Relaxed surfaces of RbBr (Pm-3m)

Miller indices refer to the conventional cell with roughly a = 4.1 Å. A slab's termination, or an adsorbate's site, needn't be the most stable one. Unless it was free, the lattice is the bulk crystal's, which may come from another functional.

A (100) slab (6 Br and 6 Rb atoms), relaxed in r2SCAN+rVV10:
12
Lattice="5.7642 0 0 0 5.7642 0 0 0 28.1277" pbc="T T F"
Br 2.882 0 8.261
Rb 0 0 9.946
Rb 2.882 2.882 9.946
Br 0 2.882 11.89
Br 2.882 0 12.119
Rb 0 0 14.064
Rb 2.882 2.882 14.064
Br 2.882 0 16.009
Br 0 2.882 16.238
Rb 0 0 18.182
Rb 2.882 2.882 18.182
Br 2.882 0 19.867

A (100) slab (6 Br and 6 Rb atoms), relaxed in r2SCAN+rVV10:
12
Lattice="5.7642 0 0 0 5.7642 0 0 0 28.1277" pbc="T T F"
Rb 0 0 8.421
Br 2.882 0 9.973
Br 0 2.882 9.973
Rb 2.882 2.882 11.896
Rb 0 0 12.134
Br 2.882 0 14.064
Br 0 2.882 14.064
Rb 0 0 15.994
Rb 2.882 2.882 16.232
Br 2.882 0 18.154
Br 0 2.882 18.154
Rb 0 0 19.707

A (100) slab with Rb beyond the crystal's formula (3 Br and 4 Rb atoms), relaxed in r2SCAN+rVV10:
7
Lattice="4.0759 0 0 0 4.0759 0 0 0 28.1277" pbc="T T F"
Rb 0 0 7.889
Br 2.038 2.038 9.96
Rb 0 0 12.02
Br 2.038 2.038 14.064
Rb 0 0 16.108
Br 2.038 2.038 18.167
Rb 0 0 20.238

A (100) slab with Rb3 beyond the crystal's formula (2 Br and 5 Rb atoms, net moment 0.2 μB), relaxed in r2SCAN+rVV10:
7
Lattice="4.0759 0 0 0 4.0759 0 0 0 32.2036" pbc="T T F"
Rb 0 0 7.401
Rb 0 0 12.012
Br 2.038 2.038 14.05
Rb 0 0 16.102
Br 2.038 2.038 18.154
Rb 0 0 20.192
Rb 0 0 24.803

A (100) slab with Rb4 beyond the crystal's formula (4 Br and 8 Rb atoms), relaxed in r2SCAN+rVV10:
12
Lattice="5.7642 0 0 0 5.7642 0 0 0 32.2036" pbc="T T F"
Rb 0 0 8.021
Rb 2.882 2.882 11.689
Rb 0 0 12.264
Br 2.882 0 14.059
Br 0 2.882 14.059
Rb 0 0 16.102
Rb 2.882 2.882 16.102
Br 2.882 0 18.144
Br 0 2.882 18.144
Rb 0 0 19.939
Rb 2.882 2.882 20.514
Rb 0 0 24.183

A (100) slab with Rb4 beyond the crystal's formula (4 Br and 8 Rb atoms), relaxed in r2SCAN+rVV10:
12
Lattice="5.7642 0 0 0 5.7642 0 0 0 32.2036" pbc="T T F"
Rb 0 0 7.864
Rb 2.882 2.882 11.733
Rb 0 0 12.238
Br 2.882 0 14.054
Br 0 2.882 14.054
Rb 0 0 16.102
Rb 2.882 2.882 16.102
Br 2.882 0 18.15
Br 0 2.882 18.15
Rb 0 0 19.965
Rb 2.882 2.882 20.47
Rb 0 0 24.34
